Relaxed crystal structures

Fe7Ni3 (C2/m), no spin, relaxed in r2SCAN:
{"group": "C2/m", "cell": {"a": 12.36, "b": 3.415, "c": 4.851, "beta": 100.61}, "sites": [["Fe", "2a", 0, 0, 0], ["Fe", "4i", 0.1997, 0, 0.5921], ["Fe", "4i", 0.4027, 0, 0.2012], ["Fe", "4i", 0.3974, 0, 0.6989], ["Ni", "2c", 0, 0, 0.5], ["Ni", "4i", 0.1978, 0, 0.0972]]}
